Relaxed surfaces of Hg4MnIn2Te8 (I-4m2)

Miller indices refer to the conventional cell with roughly a = 9.2 Å, c = 12.8 Å. A slab's termination, or an adsorbate's site, needn't be the most stable one. Unless it was free, the lattice is the bulk crystal's, which may come from another functional.

A (001) slab with Hg4Te6 beyond the crystal's formula (Hg20In8Mn4Te38), relaxed in r2SCAN+rVV10:
70
Lattice="12.7404 0 0 0 12.7404 0 0 0 30.6266" pbc="T T F"
Te 4.453 4.497 7.007
Te 0.989 0.98 7.559
Te 11.78 11.768 7.604
Hg 6.43 4.281 8.784
Hg 4.236 6.481 8.777
Hg 2.727 0.311 9.685
Hg 0.31 2.736 9.664
Hg 12.419 9.987 9.747
Hg 9.98 12.418 9.726
Te 7.793 10.92 10.349
Te 10.899 7.813 10.358
Te 4.906 1.755 10.461
Te 1.73 4.926 10.453
Te 8.18 4.738 10.721
Te 4.684 8.233 10.714
Te 10.959 1.795 11.165
Te 1.785 10.969 11.198
In 6.374 6.43 12.006
Mn 9.491 9.516 12.033
Mn 3.199 3.225 12.086
In 12.661 6.401 12.113
In 6.395 12.688 12.112
In 12.723 0.003 12.49
Te 8.081 1.752 13.438
Te 10.927 4.673 13.473
Te 1.702 8.082 13.475
Te 4.673 10.979 13.509
Te 4.72 4.79 13.711
Te 7.962 8.034 13.745
Te 10.962 11.02 13.829
Te 1.693 1.751 13.864
Hg 6.322 2.938 15.225
Hg 3.555 0 15.319
Hg 9.018 0.002 15.318
Hg 12.659 3.641 15.347
Hg 2.883 6.372 15.318
Hg 9.741 6.372 15.319
Hg 12.662 9.105 15.29
Hg 6.322 9.806 15.411
Te 10.962 1.724 16.808
Te 1.696 10.99 16.777
Te 7.962 4.71 16.891
Te 4.72 7.954 16.927
Te 4.672 1.763 17.127
Te 1.7 4.664 17.162
Te 10.928 8.072 17.163
Te 8.08 10.993 17.199
In 12.725 0.001 18.146
In 6.392 0.054 18.527
In 12.663 6.347 18.526
Mn 9.49 3.228 18.604
In 6.374 6.314 18.63
Mn 3.202 9.516 18.557
Te 1.786 1.776 19.438
Te 10.959 10.949 19.469
Te 4.684 4.509 19.92
Te 8.182 8.006 19.91
Te 1.731 7.817 20.192
Te 4.907 10.987 20.183
Te 7.791 1.823 20.287
Te 10.898 4.932 20.278
Hg 9.978 0.324 20.907
Hg 12.419 2.758 20.886
Hg 0.31 10.008 20.973
Hg 2.727 12.433 20.952
Hg 4.252 6.249 21.87
Hg 6.446 8.449 21.861
Te 11.777 0.977 23.029
Te 0.987 11.766 23.078
Te 4.482 8.222 23.651

A (001) slab with Hg6Te8 beyond the crystal's formula (Hg22In8Mn4Te40), relaxed in r2SCAN+rVV10:
74
Lattice="12.7404 0 0 0 12.7404 0 0 0 30.6266" pbc="T T F"
Te 11.32 11.669 6.82
Te 8.056 7.647 6.87
Te 2.431 2.337 7.058
Te 4.209 4.432 7.424
Hg 6.245 8.066 8.699
Hg 0.432 11.37 8.661
Hg 0.568 2.165 8.98
Hg 9.9 12.083 9.091
Hg 9.255 6.879 9.204
Hg 5.892 3.555 9.575
Hg 3.306 5.86 9.645
Te 11.35 8.204 10.427
Te 7.776 10.94 10.411
Te 4.526 1.343 10.513
Te 11.183 1.553 10.586
Te 8.094 4.736 10.739
Te 1.26 4.521 10.828
Te 4.533 8.057 10.756
Te 1.95 11.097 10.806
Mn 9.547 9.561 11.997
In 6.413 0.024 12.14
Mn 3.186 3.061 12.178
In 6.36 6.367 12.222
In 0.096 12.634 12.167
In 12.567 6.501 12.308
Te 8.213 1.748 13.421
Te 10.896 4.635 13.535
Te 1.731 8.166 13.506
Te 4.72 11.003 13.55
Te 7.988 8.083 13.727
Te 11.026 11.096 13.717
Te 1.589 1.621 13.849
Te 4.682 4.726 13.767
Hg 6.388 2.839 15.194
Hg 9.186 -0.001 15.326
Hg 12.635 3.459 15.347
Hg 2.708 6.37 15.325
Hg 9.69 6.368 15.323
Hg 12.635 9.28 15.298
Hg 3.471 12.739 15.323
Hg 6.39 9.9 15.452
Te 1.588 11.118 16.797
Te 11.025 1.645 16.93
Te 7.986 4.656 16.92
Te 4.682 8.013 16.88
Te 4.721 1.735 17.096
Te 1.729 4.572 17.141
Te 10.896 8.102 17.11
Te 8.212 10.989 17.228
In 12.565 6.237 18.339
In 6.357 6.37 18.426
In 0.093 0.105 18.478
Mn 3.184 9.677 18.469
In 6.413 12.713 18.507
Mn 9.544 3.178 18.652
Te 1.948 1.64 19.839
Te 1.258 8.218 19.818
Te 4.53 4.682 19.891
Te 8.091 8.004 19.91
Te 11.181 11.184 20.059
Te 4.523 11.396 20.134
Te 7.774 1.798 20.237
Te 11.347 4.536 20.22
Hg 3.3 6.877 21.004
Hg 5.887 9.182 21.071
Hg 9.25 5.86 21.444
Hg 9.897 0.651 21.554
Hg 0.566 10.575 21.667
Hg 0.431 1.365 21.984
Hg 6.239 4.676 21.95
Te 4.205 8.305 23.224
Te 2.428 10.402 23.589
Te 11.319 1.066 23.825
Te 8.053 5.089 23.777

A (001) slab with Hg4In2Te8 beyond the crystal's formula (Hg20In10Mn4Te40), relaxed in r2SCAN+rVV10:
74
Lattice="12.7404 0 0 0 12.7404 0 0 0 33.2427" pbc="T T F"
Te 10.618 11.416 8.253
Te 8.158 2.453 8.424
Te 4.468 4.433 8.654
Te 8.26 7.494 8.715
In 7.102 5.008 9.23
Hg 10.133 0.774 9.907
Hg 6.056 1.978 10.038
Hg 12.501 11.094 10.053
Hg 6.867 8.86 10.661
Hg 3.651 5.9 10.775
Hg 9.522 6.611 11.249
Te 8.078 11.192 11.712
Te 1.362 4.551 11.794
Te 4.351 1.124 11.903
Te 11.516 8.249 11.933
Te 7.809 4.619 12.044
Te 1.544 11.072 12.017
Te 11.027 2.009 12.149
Te 4.564 8.155 12.07
Mn 3.125 3.171 13.334
In 12.63 0.102 13.397
Mn 9.593 9.614 13.394
In 6.281 6.459 13.535
In 6.325 12.546 13.477
In 0.075 6.308 13.578
Te 8.07 1.659 14.708
Te 10.96 4.62 14.843
Te 1.783 8.129 14.835
Te 4.575 10.895 14.901
Te 4.671 4.704 15.015
Te 1.626 1.647 15.055
Te 8.015 8.073 15.063
Te 11.068 11.148 15.096
Hg 6.378 2.856 16.526
Hg 2.885 6.368 16.633
Hg 9.833 6.368 16.631
Hg 12.721 9.282 16.605
Hg 3.425 12.738 16.631
Hg 9.182 12.738 16.632
Hg 12.722 3.453 16.658
Hg 6.378 9.882 16.735
Te 11.069 1.587 18.167
Te 8.015 4.663 18.198
Te 4.672 8.033 18.248
Te 1.626 11.089 18.207
Te 4.575 1.841 18.361
Te 1.782 4.608 18.429
Te 10.959 8.116 18.42
Te 8.069 11.077 18.555
In 6.282 6.277 19.727
In 0.074 6.429 19.685
In 6.325 0.19 19.784
Mn 9.593 3.122 19.868
Mn 3.124 9.565 19.928
In 12.631 12.633 19.866
Te 11.027 10.727 21.115
Te 1.546 1.662 21.246
Te 4.564 4.581 21.191
Te 7.811 8.117 21.218
Te 11.516 4.487 21.33
Te 4.351 11.613 21.359
Te 1.361 8.186 21.468
Te 8.078 1.544 21.55
Hg 9.521 6.122 22.013
Hg 3.651 6.837 22.485
Hg 6.867 3.875 22.6
Hg 12.503 1.638 23.211
Hg 6.057 10.759 23.224
Hg 10.134 11.961 23.357
In 7.102 7.73 24.031
Te 8.258 5.244 24.548
Te 4.468 8.303 24.607
Te 8.157 10.284 24.839
Te 10.62 1.32 25.01

A (001) slab with In2Te4 beyond the crystal's formula (Hg16In10Mn4Te36), relaxed in r2SCAN+rVV10:
66
Lattice="12.7404 0 0 0 12.7404 0 0 0 30.2063" pbc="T T F"
Te 10.813 1.356 7.083
Te 7.736 4.192 7.136
Te 5.183 2.074 7.229
Mn 9.628 3.122 8.707
In 12.207 0.408 9.132
In 6.009 0.527 9.213
In 6.789 5.667 9.194
Te 11.263 4.876 9.99
Te 1.719 1.655 10.097
Te 8.017 7.954 10.072
Te 4.658 11.031 10.091
Te 4.495 4.464 10.194
Te 11.05 10.82 10.173
Te 8.171 1.629 10.565
Hg 12.523 3.07 11.674
Hg 9.473 6.059 11.718
Hg 6.251 9.352 11.74
Hg 2.906 12.549 11.794
Hg 6.349 3.259 12.094
Hg 9.833 12.543 12.078
Hg 4.011 6.176 12.211
Hg 12.471 10.046 12.369
Te 1.635 4.736 13.343
Te 7.995 10.944 13.518
Te 4.679 1.497 13.563
Te 11.065 7.859 13.554
Te 11.083 1.714 13.668
Te 8.085 4.694 13.724
Te 4.652 8.253 13.795
Te 1.835 10.973 13.831
Mn 3.196 3.282 15.022
In 0.094 0.067 15.07
In 0.088 6.247 15.121
In 6.458 6.498 15.091
In 6.465 12.677 15.143
Mn 9.566 9.463 15.19
Te 8.206 1.771 16.381
Te 11.023 4.492 16.417
Te 1.714 8.05 16.488
Te 4.713 11.03 16.543
Te 1.625 1.801 16.694
Te 4.695 4.886 16.659
Te 11.048 11.248 16.65
Te 8.005 8.009 16.87
Hg 6.101 2.698 17.843
Hg 10.381 6.568 18.001
Hg 3.462 0.201 18.133
Hg 12.718 9.484 18.119
Hg 9.275 0.196 18.42
Hg 12.622 3.392 18.472
Hg 3.102 6.686 18.494
Hg 6.152 9.675 18.538
Te 1.8 11.116 19.647
Te 4.679 1.924 20.037
Te 10.864 8.28 20.019
Te 11.028 1.714 20.121
Te 1.646 4.79 20.14
Te 8.089 11.089 20.116
Te 4.892 7.869 20.222
In 0.419 7.077 21.018
In 12.379 12.218 21
In 5.836 12.336 21.08
Mn 3.257 9.623 21.504
Te 11.551 10.67 22.982
Te 1.365 8.553 23.075
Te 4.442 11.389 23.129
